Relaxed surfaces of Y2MoO6 (P2/c)

Miller indices refer to the conventional cell with roughly a = 7.6 Å, b = 5.3 Å, c = 11.4 Å, beta = 104.4°. A slab's termination, or an adsorbate's site, needn't be the most stable one. Unless it was free, the lattice is the bulk crystal's, which may come from another functional.

A (21-1) slab with H added as an adsorbate (1 H, 12 Mo, 72 O and 24 Y atoms, net moment 1 μB), relaxed in r2SCAN+U with the first 35 atoms held:
109
Lattice="12.5614 0 0 6.2404 11.5044 0 0 0 24.4871" pbc="T T F"
O 8.381 2.158 6.368
O 13.483 5.98 6.393
O 6.734 5.783 6.86
O 2.909 0.308 7.064
O 2.896 3.023 7.133
O 15.432 7.849 7.112
O 6.023 9.69 7.052
O 12.423 9.49 7.22
O 9.55 4.949 7.284
O 9.311 7.588 7.311
O 9.497 0 7.532
O 12.999 2.098 7.607
Mo 8.264 6.088 7.729
Mo 14.535 6.243 7.726
O 3.738 5.577 7.767
Y 5.089 7.739 7.759
Y 11.358 11.352 7.772
Y 11.638 0.105 7.908
Y 5.023 3.712 7.912
Y 8.074 9.588 7.895
Mo 8.491 1.67 7.987
Y 14.499 9.727 7.979
Mo 2.194 1.705 8.063
Y 11.615 4.011 8.236
O 7.157 0.341 8.256
Y 11.412 7.951 8.269
O 10.299 2.294 8.429
O 7.145 3.043 8.423
O 7.112 7.767 8.598
O 4.405 1.718 8.697
O 10.232 9.809 8.745
O 13.727 4.865 8.753
O 13.62 7.483 8.87
O 7.429 11.43 8.858
O 16.679 9.304 9.015
O 8.04 5.574 9.446
O 10.908 5.914 9.356
O 2.116 2.214 9.859
O 5.127 4.129 10.001
O 11.38 0.094 10.112
O 5.049 6.815 10.079
O 14.454 9.872 10.175
O 8.543 1.726 10.252
O 11.763 3.708 10.41
O 11.497 8.482 10.533
O 8.54 9.355 10.475
O 11.489 11.182 10.487
Y 7.387 3.637 10.666
O 15.283 5.978 10.753
Y 7.204 7.419 10.807
Mo 10.306 9.811 10.85
Mo 16.632 9.82 10.767
Y 4.256 1.833 10.893
Y 13.95 4.1 10.927
Y 10.547 1.886 11.085
Mo 10.782 5.479 11.13
Y 7.114 11.202 11.062
Mo 4.44 5.5 11.161
Y 13.857 7.931 11.154
O 5.87 9.327 11.215
Y 7.419 0.147 11.294
O 12.546 5.953 11.482
O 9.522 6.765 11.458
O 9.574 4.096 11.576
O 3.05 0.099 11.666
O 6.237 2.066 11.688
O 3.513 3.72 11.809
O 6.461 5.478 11.781
O 15.923 8.488 11.93
O 15.918 11.195 11.978
O 12.678 1.562 12.29
O 12.945 9.685 12.5
O 10.155 9.388 12.662
O 4.241 5.902 12.956
O 13.756 3.957 13.125
O 7.495 7.837 13.137
O 10.887 5.564 13.22
O 7.359 10.488 13.34
O 10.33 1.976 13.354
O 13.933 7.452 13.383
O 7.576 0.714 13.526
O 7.607 3.442 13.509
O 4.54 1.558 13.669
Y 9.67 7.331 13.707
Y 9.47 11.305 13.794
Mo 6.369 2.127 14.03
Y 3.27 3.616 13.967
Y 9.681 3.947 14.001
Y 6.528 5.582 13.988
Y 16.02 7.801 14.014
Y 9.718 0.031 14.084
Mo 12.632 2.054 14.072
Y 12.926 5.683 14.057
Mo 12.791 9.233 14.214
O 17.343 9.75 14.194
Mo 6.545 9.061 14.251
O 1.838 1.752 14.513
O 5.352 3.824 14.526
O 8.612 5.756 14.695
O 11.755 7.76 14.703
O 5.565 7.445 14.771
O 11.606 10.414 14.767
O 11.894 3.539 14.878
O 14.428 9.562 14.936
O 11.895 0.784 15.005
O 15.022 5.533 15.201
O 6.657 1.787 15.665
O 7.486 9.241 15.666
H 15.187 5.515 16.148

A (21-1) slab with H added as an adsorbate (1 H, 12 Mo, 72 O and 24 Y atoms, net moment 1 μB), relaxed in r2SCAN+U with the first 35 atoms held:
109
Lattice="12.5614 0 0 6.2404 11.5044 0 0 0 24.4871" pbc="T T F"
O 8.381 2.158 6.368
O 13.483 5.98 6.393
O 6.734 5.783 6.86
O 2.909 0.308 7.064
O 2.896 3.023 7.133
O 15.432 7.849 7.112
O 6.023 9.69 7.052
O 12.423 9.49 7.22
O 9.55 4.949 7.284
O 9.311 7.588 7.311
O 9.497 0 7.532
O 12.999 2.098 7.607
Mo 8.264 6.088 7.729
Mo 14.535 6.243 7.726
O 3.738 5.577 7.767
Y 5.089 7.739 7.759
Y 11.358 11.352 7.772
Y 11.638 0.105 7.908
Y 5.023 3.712 7.912
Y 8.074 9.588 7.895
Mo 8.491 1.67 7.987
Y 14.499 9.727 7.979
Mo 2.194 1.705 8.063
Y 11.615 4.011 8.236
O 7.157 0.341 8.256
Y 11.412 7.951 8.269
O 10.299 2.294 8.429
O 7.145 3.043 8.423
O 7.112 7.767 8.598
O 4.405 1.718 8.697
O 10.232 9.809 8.745
O 13.727 4.865 8.753
O 13.62 7.483 8.87
O 7.429 11.43 8.858
O 16.679 9.304 9.015
O 8.037 5.567 9.448
O 10.893 5.898 9.35
O 2.118 2.229 9.857
O 5.125 4.109 10.012
O 11.34 0.037 10.138
O 5.074 6.794 10.076
O 8.543 1.719 10.234
O 14.546 9.869 10.177
O 11.751 3.702 10.42
O 11.574 8.463 10.468
O 8.49 9.356 10.548
O 11.505 11.218 10.514
Y 7.388 3.638 10.637
O 15.305 5.995 10.795
Y 7.265 7.387 10.792
Mo 16.622 9.798 10.791
Y 4.254 1.844 10.904
Y 13.952 4.109 10.939
Mo 10.313 9.808 10.866
Y 10.531 1.897 11.106
Mo 10.788 5.484 11.13
Y 13.764 7.944 11.127
Y 7.156 11.208 11.07
Y 7.386 0.13 11.22
Mo 4.462 5.491 11.168
O 5.777 9.308 11.195
O 12.556 5.941 11.435
O 9.518 6.778 11.438
O 9.547 4.098 11.582
O 2.991 0.225 11.737
O 6.272 2.049 11.711
O 6.488 5.448 11.786
O 3.516 3.751 11.853
O 15.995 8.5 11.887
O 15.913 11.165 11.953
O 12.632 1.575 12.306
O 12.937 9.747 12.462
O 10.096 9.443 12.78
O 4.328 5.901 12.978
O 13.691 3.947 13.134
O 7.436 7.821 13.133
O 10.893 5.596 13.189
O 10.143 1.959 13.321
O 13.879 7.537 13.299
O 7.313 10.486 13.32
O 7.567 0.607 13.538
O 7.437 3.466 13.625
O 4.606 1.688 13.743
Y 9.68 7.388 13.669
Y 9.452 11.324 13.807
Mo 6.446 1.964 13.982
Y 3.194 3.871 14.044
Y 9.664 3.974 13.959
Y 6.543 5.685 14.01
Mo 12.675 2.117 14.067
Y 12.963 5.75 14.121
Y 16.026 11.488 14.105
Y 15.918 7.609 14.172
Mo 12.786 9.284 14.182
O 17.344 9.747 14.227
Mo 6.536 9.065 14.278
O 1.846 1.84 14.562
O 8.612 5.776 14.662
O 11.758 7.822 14.703
O 11.83 3.559 14.848
O 5.563 7.478 14.849
O 11.655 10.508 14.757
O 14.423 9.568 14.92
O 11.87 0.839 14.952
O 14.987 5.718 14.961
O 5.198 4.173 15.075
O 7.546 9.274 15.646
O 6.619 1.867 15.677
H 5.481 3.736 15.885

A (21-1) slab with H added as an adsorbate (1 H, 12 Mo, 72 O and 24 Y atoms, net moment 1 μB), relaxed in r2SCAN+U with the first 35 atoms held:
109
Lattice="12.5614 0 0 6.2404 11.5044 0 0 0 24.4871" pbc="T T F"
O 8.381 2.158 6.368
O 13.483 5.98 6.393
O 6.734 5.783 6.86
O 2.909 0.308 7.064
O 2.896 3.023 7.133
O 15.432 7.849 7.112
O 6.023 9.69 7.052
O 12.423 9.49 7.22
O 9.55 4.949 7.284
O 9.311 7.588 7.311
O 9.497 0 7.532
O 12.999 2.098 7.607
Mo 8.264 6.088 7.729
Mo 14.535 6.243 7.726
O 3.738 5.577 7.767
Y 5.089 7.739 7.759
Y 11.358 11.352 7.772
Y 11.638 0.105 7.908
Y 5.023 3.712 7.912
Y 8.074 9.588 7.895
Mo 8.491 1.67 7.987
Y 14.499 9.727 7.979
Mo 2.194 1.705 8.063
Y 11.615 4.011 8.236
O 7.157 0.341 8.256
Y 11.412 7.951 8.269
O 10.299 2.294 8.429
O 7.145 3.043 8.423
O 7.112 7.767 8.598
O 4.405 1.718 8.697
O 10.232 9.809 8.745
O 13.727 4.865 8.753
O 13.62 7.483 8.87
O 7.429 11.43 8.858
O 16.679 9.304 9.015
O 10.887 5.914 9.339
O 8.028 5.567 9.443
O 2.118 2.23 9.858
O 5.119 4.102 10.021
O 11.382 0.086 10.12
O 5.06 6.795 10.079
O 8.544 1.724 10.233
O 14.45 9.848 10.16
O 11.74 3.71 10.417
O 11.49 8.492 10.528
O 8.539 9.379 10.484
O 11.475 11.205 10.467
Y 7.396 3.641 10.639
O 15.294 5.978 10.782
Y 7.22 7.412 10.81
Mo 10.311 9.823 10.844
Mo 16.631 9.77 10.793
Y 4.251 1.875 10.9
Y 13.93 4.109 10.945
Y 10.539 1.873 11.089
Mo 10.783 5.484 11.124
Y 7.109 11.203 11.068
Y 7.429 0.113 11.206
Mo 4.451 5.487 11.165
Y 13.837 7.933 11.151
O 5.876 9.312 11.224
O 12.54 5.962 11.407
O 9.514 6.776 11.438
O 9.541 4.096 11.585
O 3.052 0.153 11.685
O 6.27 2.03 11.688
O 3.488 3.741 11.849
O 6.485 5.461 11.784
O 15.916 8.451 11.953
O 15.909 11.164 11.973
O 12.659 1.585 12.306
O 12.918 9.742 12.458
O 10.145 9.416 12.65
O 4.314 5.867 12.974
O 13.67 3.974 13.149
O 10.898 5.583 13.187
O 7.474 7.82 13.157
O 10.188 1.962 13.327
O 13.791 7.547 13.349
O 7.394 10.489 13.352
O 7.567 0.609 13.526
O 7.436 3.463 13.599
O 4.594 1.7 13.704
Y 9.672 7.35 13.678
Y 9.473 11.363 13.792
Y 9.665 3.96 13.944
Mo 6.442 1.964 13.957
Y 3.186 3.9 14.037
Y 6.538 5.69 14.005
Mo 12.677 2.125 14.067
Y 15.909 7.648 14.111
Y 16.021 11.499 14.092
Y 12.938 5.74 14.201
Mo 12.762 9.266 14.171
O 17.354 9.775 14.233
Mo 6.527 9.08 14.274
O 1.862 1.841 14.539
O 8.615 5.759 14.669
O 11.696 7.828 14.731
O 11.573 10.491 14.687
O 5.539 7.483 14.792
O 11.829 3.561 14.873
O 14.375 9.588 14.926
O 11.898 0.844 14.959
O 14.982 5.735 14.954
O 5.2 4.167 15.066
O 6.593 1.861 15.652
O 7.457 9.264 15.694
H 5.454 3.755 15.897

A (21-1) slab with H added as an adsorbate (1 H, 12 Mo, 72 O and 24 Y atoms, net moment 1 μB), relaxed in r2SCAN+U with the first 35 atoms held:
109
Lattice="12.5614 0 0 6.2404 11.5044 0 0 0 24.4871" pbc="T T F"
O 8.381 2.158 6.368
O 13.483 5.98 6.393
O 6.734 5.783 6.86
O 2.909 0.308 7.064
O 2.896 3.023 7.133
O 15.432 7.849 7.112
O 6.023 9.69 7.052
O 12.423 9.49 7.22
O 9.55 4.949 7.284
O 9.311 7.588 7.311
O 9.497 0 7.532
O 12.999 2.098 7.607
Mo 8.264 6.088 7.729
Mo 14.535 6.243 7.726
O 3.738 5.577 7.767
Y 5.089 7.739 7.759
Y 11.358 11.352 7.772
Y 11.638 0.105 7.908
Y 5.023 3.712 7.912
Y 8.074 9.588 7.895
Mo 8.491 1.67 7.987
Y 14.499 9.727 7.979
Mo 2.194 1.705 8.063
Y 11.615 4.011 8.236
O 7.157 0.341 8.256
Y 11.412 7.951 8.269
O 10.299 2.294 8.429
O 7.145 3.043 8.423
O 7.112 7.767 8.598
O 4.405 1.718 8.697
O 10.232 9.809 8.745
O 13.727 4.865 8.753
O 13.62 7.483 8.87
O 7.429 11.43 8.858
O 16.679 9.304 9.015
O 10.989 5.919 9.287
O 8.05 5.565 9.451
O 2.115 2.21 9.861
O 5.119 4.119 10.002
O 11.317 0.048 10.128
O 5.075 6.801 10.069
O 14.551 9.876 10.194
O 8.54 1.708 10.251
O 11.806 3.66 10.393
O 11.492 8.487 10.544
O 8.515 9.375 10.486
O 11.474 11.185 10.514
Y 7.395 3.63 10.662
O 15.303 6.007 10.767
Y 7.284 7.349 10.789
Mo 16.623 9.841 10.769
Y 4.243 1.849 10.902
Y 13.93 4.123 10.919
Mo 10.296 9.806 10.858
Y 10.546 1.959 11.084
Mo 10.756 5.517 11.113
Y 7.124 11.233 11.054
Mo 4.458 5.507 11.165
Y 13.843 7.897 11.15
O 5.774 9.327 11.161
Y 7.401 0.165 11.315
O 12.584 5.982 11.503
O 9.438 6.813 11.54
O 9.531 4.096 11.576
O 3.015 0.122 11.676
O 6.232 2.059 11.701
O 3.525 3.751 11.837
O 6.466 5.443 11.783
O 16.008 8.535 11.895
O 15.914 11.189 11.962
O 12.644 1.536 12.286
O 12.968 9.684 12.476
O 10.139 9.412 12.668
O 4.297 5.998 12.95
O 13.745 3.91 13.123
O 7.406 7.832 13.096
O 10.865 5.594 13.279
O 7.288 10.479 13.269
O 10.324 1.974 13.353
O 14.015 7.475 13.354
O 7.579 0.712 13.538
O 7.57 3.431 13.56
O 4.509 1.537 13.667
Y 9.637 7.344 13.721
Y 9.403 11.289 13.811
Y 12.92 5.707 13.942
Mo 6.336 2.112 14.044
Y 3.225 3.565 13.982
Y 9.662 3.969 13.967
Y 6.496 5.568 13.997
Y 9.734 0.025 14.093
Mo 12.593 2.039 14.068
Y 16.047 7.792 14.078
Mo 12.815 9.266 14.203
O 17.355 9.731 14.193
Mo 6.579 9.041 14.256
O 1.805 1.71 14.515
O 5.307 3.809 14.531
O 8.561 5.766 14.69
O 11.807 7.791 14.666
O 11.632 10.439 14.752
O 11.882 3.522 14.865
O 5.612 7.475 14.885
O 14.459 9.581 14.931
O 11.861 0.767 15.017
O 15.04 5.564 15.163
O 7.728 9.258 15.531
O 6.595 1.752 15.677
H 15.141 5.513 16.118

A (21-1) slab with H added as an adsorbate (1 H, 12 Mo, 72 O and 24 Y atoms, net moment 1 μB), relaxed in r2SCAN+U with the first 35 atoms held:
109
Lattice="12.5614 0 0 6.2404 11.5044 0 0 0 24.4871" pbc="T T F"
O 8.381 2.158 6.368
O 13.483 5.98 6.393
O 6.734 5.783 6.86
O 2.909 0.308 7.064
O 2.896 3.023 7.133
O 15.432 7.849 7.112
O 6.023 9.69 7.052
O 12.423 9.49 7.22
O 9.55 4.949 7.284
O 9.311 7.588 7.311
O 9.497 0 7.532
O 12.999 2.098 7.607
Mo 8.264 6.088 7.729
Mo 14.535 6.243 7.726
O 3.738 5.577 7.767
Y 5.089 7.739 7.759
Y 11.358 11.352 7.772
Y 11.638 0.105 7.908
Y 5.023 3.712 7.912
Y 8.074 9.588 7.895
Mo 8.491 1.67 7.987
Y 14.499 9.727 7.979
Mo 2.194 1.705 8.063
Y 11.615 4.011 8.236
O 7.157 0.341 8.256
Y 11.412 7.951 8.269
O 10.299 2.294 8.429
O 7.145 3.043 8.423
O 7.112 7.767 8.598
O 4.405 1.718 8.697
O 10.232 9.809 8.745
O 13.727 4.865 8.753
O 13.62 7.483 8.87
O 7.429 11.43 8.858
O 16.679 9.304 9.015
O 10.906 5.898 9.364
O 8.048 5.571 9.45
O 2.115 2.216 9.858
O 5.13 4.131 9.998
O 11.325 0.039 10.13
O 5.064 6.814 10.074
O 14.558 9.888 10.197
O 8.539 1.72 10.262
O 11.77 3.699 10.413
O 11.584 8.452 10.475
O 8.491 9.335 10.546
O 11.516 11.196 10.554
Y 7.374 3.631 10.664
O 15.294 5.989 10.762
Y 7.254 7.38 10.782
Mo 16.61 9.838 10.772
Y 4.249 1.802 10.9
Y 13.965 4.099 10.924
Mo 10.312 9.794 10.875
Y 10.538 1.912 11.101
Mo 10.783 5.487 11.136
Y 13.786 7.931 11.138
Y 7.151 11.199 11.06
Mo 4.45 5.506 11.16
O 5.756 9.309 11.18
Y 7.378 0.167 11.327
O 12.561 5.932 11.491
O 9.527 6.774 11.46
O 9.577 4.102 11.579
O 2.975 0.178 11.725
O 6.231 2.08 11.719
O 3.532 3.731 11.827
O 6.476 5.456 11.778
O 15.984 8.539 11.897
O 15.922 11.2 11.965
O 12.646 1.553 12.294
O 12.974 9.692 12.511
O 10.111 9.412 12.795
O 4.289 5.973 12.944
O 13.759 3.933 13.122
O 7.439 7.823 13.104
O 10.886 5.589 13.225
O 13.999 7.432 13.333
O 7.266 10.479 13.296
O 10.301 1.981 13.354
O 7.598 3.446 13.549
O 7.581 0.716 13.553
O 4.542 1.533 13.725
Y 9.671 7.377 13.71
Y 9.42 11.266 13.814
Y 3.257 3.568 13.974
Y 9.672 3.971 14.005
Y 6.522 5.58 13.988
Y 12.942 5.691 14.012
Y 9.733 0.02 14.099
Mo 12.605 2.05 14.072
Mo 6.36 2.125 14.064
Y 16.036 7.787 14.065
Mo 12.818 9.245 14.23
O 17.343 9.725 14.202
Mo 6.571 9.034 14.256
O 1.798 1.747 14.537
O 5.331 3.826 14.532
O 8.6 5.779 14.686
O 11.81 7.757 14.698
O 11.699 10.43 14.842
O 11.881 3.546 14.866
O 5.592 7.455 14.854
O 14.479 9.534 14.933
O 11.855 0.782 15.011
O 15.044 5.554 15.183
O 7.669 9.239 15.568
O 6.66 1.802 15.698
H 15.187 5.505 16.133

A (21-1) slab (12 Mo, 72 O and 24 Y atoms), relaxed in r2SCAN+U with the first 35 atoms held:
108
Lattice="12.5614 0 0 6.2404 11.5044 0 0 0 24.4871" pbc="T T F"
O 8.381 2.158 6.368
O 13.483 5.98 6.393
O 6.734 5.783 6.86
O 2.909 0.308 7.064
O 2.896 3.023 7.133
O 15.432 7.849 7.112
O 6.023 9.69 7.052
O 12.423 9.49 7.22
O 9.55 4.949 7.284
O 9.311 7.588 7.311
O 9.497 0 7.532
O 12.999 2.098 7.607
Mo 8.264 6.088 7.729
Mo 14.535 6.243 7.726
O 3.738 5.577 7.767
Y 5.089 7.739 7.759
Y 11.358 11.352 7.772
Y 11.638 0.105 7.908
Y 5.023 3.712 7.912
Y 8.074 9.588 7.895
Mo 8.491 1.67 7.987
Y 14.499 9.727 7.979
Mo 2.194 1.705 8.063
Y 11.615 4.011 8.236
O 7.157 0.341 8.256
Y 11.412 7.951 8.269
O 10.299 2.294 8.429
O 7.145 3.043 8.423
O 7.112 7.767 8.598
O 4.405 1.718 8.697
O 10.232 9.809 8.745
O 13.727 4.865 8.753
O 13.62 7.483 8.87
O 7.429 11.43 8.858
O 16.679 9.304 9.015
O 8.05 5.566 9.442
O 10.914 5.914 9.352
O 2.118 2.223 9.859
O 5.121 4.105 10.003
O 5.08 6.801 10.039
O 11.334 0.028 10.124
O 8.556 1.703 10.247
O 14.542 9.877 10.188
O 11.77 3.705 10.408
O 11.51 8.501 10.522
O 8.52 9.353 10.472
O 11.48 11.197 10.488
Y 7.4 3.622 10.654
O 15.297 6.009 10.753
Y 7.256 7.354 10.791
Mo 10.298 9.822 10.84
Mo 16.613 9.804 10.785
Y 4.245 1.862 10.927
Y 13.96 4.117 10.934
Y 10.554 1.897 11.093
Mo 4.455 5.508 11.139
Mo 10.802 5.469 11.137
Y 13.824 7.933 11.146
Y 7.123 11.196 11.066
O 5.773 9.298 11.177
Y 7.398 0.165 11.318
O 12.571 5.96 11.435
O 9.532 6.758 11.443
O 3.03 0.095 11.648
O 9.585 4.079 11.568
O 6.248 2.063 11.674
O 6.516 5.433 11.743
O 3.507 3.778 11.848
O 15.988 8.511 11.89
O 15.926 11.173 11.955
O 12.658 1.514 12.268
O 12.952 9.719 12.47
O 10.145 9.385 12.637
O 4.382 6.024 12.885
O 13.671 3.892 13.105
O 7.463 7.796 13.099
O 10.922 5.563 13.187
O 10.317 1.949 13.334
O 13.915 7.517 13.322
O 7.325 10.436 13.271
O 7.593 0.711 13.53
O 7.621 3.421 13.542
O 4.55 1.502 13.618
Y 9.68 7.325 13.694
Y 9.431 11.291 13.799
Mo 6.34 2.116 14.028
Y 3.194 3.712 14.042
Y 9.703 3.939 13.983
Y 6.562 5.56 13.958
Mo 12.624 2.046 14.051
Y 13.014 5.696 14.111
Y 15.975 11.497 14.096
Y 15.962 7.586 14.175
Mo 12.79 9.244 14.189
O 17.342 9.701 14.221
Mo 6.539 9.016 14.257
O 5.334 3.806 14.447
O 1.825 1.739 14.503
O 8.641 5.751 14.672
O 11.77 7.761 14.68
O 11.575 10.401 14.732
O 5.619 7.417 14.837
O 11.875 3.508 14.884
O 15.072 5.633 14.91
O 11.884 0.764 14.978
O 14.4 9.562 14.951
O 7.59 9.254 15.593
O 6.583 1.762 15.664
